Relaxed crystal structures

VSCl (I41md), relaxed in r2SCAN+rVV10:
{"group": "I4_1md", "cell": {"a": 4.83, "c": 10.696}, "sites": [["V", "4a", 0, 0, 0], ["S", "4a", 0, 0, 0.2095], ["Cl", "4a", 0, 0, 0.7617]]}

VSCl (Cc), relaxed in r2SCAN+rVV10:
{"group": "Cc", "cell": {"a": 6.831, "b": 11.948, "c": 11.717, "beta": 90.03}, "sites": [["V", "4a", 0.031, 0.8218, 0.248], ["V", "4a", 0.2811, 0.0718, 0.2474], ["V", "4a", 0.4694, 0.843, 0.2506], ["V", "4a", 0.7194, 0.093, 0.2508], ["S", "4a", 0.2507, 0.7487, 0.3736], ["S", "4a", 0.5011, 0.9988, 0.3733], ["S", "4a", 0.2491, 0.9159, 0.1248], ["S", "4a", 0.5, 0.1662, 0.1251], ["Cl", "4a", 0.5018, 0.6653, 0.1386], ["Cl", "4a", 0.7523, 0.9157, 0.1389], ["Cl", "4a", -0.0016, -0.0006, 0.3601], ["Cl", "4a", 0.2482, 0.2494, 0.3595]]}

FeVS2 (C2/c), relaxed in r2SCAN+rVV10:
{"group": "C2/c", "cell": {"a": 7.009, "b": 12.041, "c": 5.81, "beta": 90.18}, "sites": [["Fe", "4a", 0, 0, 0], ["Fe", "4c", 0.25, 0.25, 0], ["V", "4b", 0, 0.5, 0], ["V", "4d", 0.25, 0.25, 0.5], ["S", "4e", 0, 0.1669, 0.25], ["S", "4e", 0, 0.6678, 0.25], ["S", "8f", 0.2492, 0.0834, 0.7505]]}

Fe2VS4 (C2), relaxed in r2SCAN+rVV10:
{"group": "C2", "cell": {"a": 6.818, "b": 11.746, "c": 5.623, "beta": 91.05}, "sites": [["Fe", "4c", 0.0503, 0.012, 0.2463], ["Fe", "4c", 0.253, 0.2456, 0.2506], ["V", "4c", 0.464, 0.0169, 0.2492], ["S", "2a", 0, 0.1754, 0], ["S", "2a", 0, 0.6796, 0], ["S", "4c", 0.7557, 0.4294, -0.0292], ["S", "2b", 0, 0.8523, 0.5], ["S", "2b", 0, 0.354, 0.5], ["S", "4c", 0.254, 0.0996, 0.5248]]}

FeVS2Cl2 (Cc), relaxed in r2SCAN+D4:
{"group": "Cc", "cell": {"a": 6.986, "b": 11.674, "c": 11.796, "beta": 88.43}, "sites": [["Fe", "4a", 0.031, 0.8191, 0.248], ["Fe", "4a", 0.2897, 0.071, 0.2416], ["V", "4a", 0.477, 0.8509, 0.2418], ["V", "4a", 0.7032, 0.0939, 0.2509], ["S", "4a", 0.2547, 0.7502, 0.3663], ["S", "4a", 0.4932, 1.0036, 0.3731], ["S", "4a", 0.2439, 0.916, 0.1264], ["S", "4a", 0.4984, 0.1706, 0.1221], ["Cl", "4a", 0.487, 0.67, 0.1342], ["Cl", "4a", 0.7348, 0.9267, 0.1272], ["Cl", "4a", 0.9762, 0.9989, 0.3533], ["Cl", "4a", 0.2312, 0.2523, 0.3529]]}

FeV3S4Cl4 (Cc), relaxed in r2SCAN+rVV10:
{"group": "Cc", "cell": {"a": 6.831, "b": 11.94, "c": 11.64, "beta": 90.33}, "sites": [["V", "4a", 0.031, 0.8245, 0.248], ["V", "4a", 0.2856, 0.0743, 0.2505], ["V", "4a", 0.4735, 0.8425, 0.2556], ["Fe", "4a", 0.7062, 0.0951, 0.2579], ["S", "4a", 0.2522, 0.754, 0.3749], ["S", "4a", 0.4993, 0.9973, 0.3785], ["S", "4a", 0.2536, 0.9178, 0.1295], ["S", "4a", 0.4973, 0.17, 0.1279], ["Cl", "4a", 0.5061, 0.6664, 0.1423], ["Cl", "4a", 0.7542, 0.9147, 0.1403], ["Cl", "4a", 1.0057, 0.9998, 0.3631], ["Cl", "4a", 0.2535, 0.2507, 0.3652]]}

FeV3S4Cl4 (Cc), relaxed in r2SCAN+D4:
{"group": "Cc", "cell": {"a": 6.843, "b": 11.961, "c": 11.733, "beta": 90.13}, "sites": [["Fe", "4a", 0.0438, 0.8209, 0.2451], ["V", "4a", 0.2762, 0.0736, 0.2464], ["V", "4a", 0.464, 0.8419, 0.2517], ["V", "4a", 0.7187, 0.0915, 0.2553], ["S", "4a", 0.2519, 0.7464, 0.3739], ["S", "4a", 0.4949, 0.9983, 0.3715], ["S", "4a", 0.251, 0.9186, 0.1252], ["S", "4a", 0.4987, 0.162, 0.1292], ["Cl", "4a", 0.4964, 0.6653, 0.1385], ["Cl", "4a", 0.7444, 0.9167, 0.1413], ["Cl", "4a", 0.9953, 0.0015, 0.3616], ["Cl", "4a", 0.2426, 0.2494, 0.3591]]}

V2OS2 (I4/mmm), relaxed in r2SCAN+D4:
{"group": "I4/mmm", "cell": {"a": 3.873, "c": 10.992}, "sites": [["V", "4c", 0, 0.5, 0], ["O", "2a", 0, 0, 0], ["S", "4e", 0, 0, 0.3586]]}

Fe3VSeS3 (Cc), relaxed in r2SCAN+D4:
{"group": "Cc", "cell": {"a": 6.971, "b": 11.779, "c": 6.961, "beta": 120.66}, "sites": [["V", "4a", 0, 0.1263, 0], ["Fe", "4a", 0.4743, 0.1323, 0.5409], ["Fe", "4a", 0.465, 0.1245, 0.9358], ["Fe", "4a", 0.0551, 0.1296, 0.5379], ["S", "4a", 0.3251, 0.2712, 0.6723], ["S", "4a", 0.324, 0.2504, 0.1744], ["Se", "4a", 0.6599, 0.0144, 0.3339], ["S", "4a", 0.1602, 0.0016, 0.3351]]}

Fe3VSeS3 (Cc), relaxed in r2SCAN+D4:
{"group": "Cc", "cell": {"a": 6.98, "b": 12.042, "c": 6.876, "beta": 121.29}, "sites": [["V", "4a", 0, 0.8746, 0], ["Fe", "4a", 0.4963, 0.9009, 0.0062], ["Fe", "4a", 0.7009, 0.1124, 0.0042], ["Fe", "4a", 0.2822, 0.1166, -0.0042], ["S", "4a", 0.6272, 0.043, 0.274], ["S", "4a", 0.1141, 0.0401, 0.2438], ["S", "4a", 0.8646, 0.2895, 0.2401], ["Se", "4a", 0.3758, 0.2914, 0.2637]]}

MnCrVS3 (P6322), relaxed in r2SCAN+rVV10:
{"group": "P6_322", "cell": {"a": 6.124, "c": 5.936}, "sites": [["Mn", "2b", 0, 0, 0.25], ["Cr", "2c", "1/3", "2/3", 0.25], ["V", "2d", "1/3", "2/3", 0.75], ["S", "6g", 0.6621, 0, 0]]}
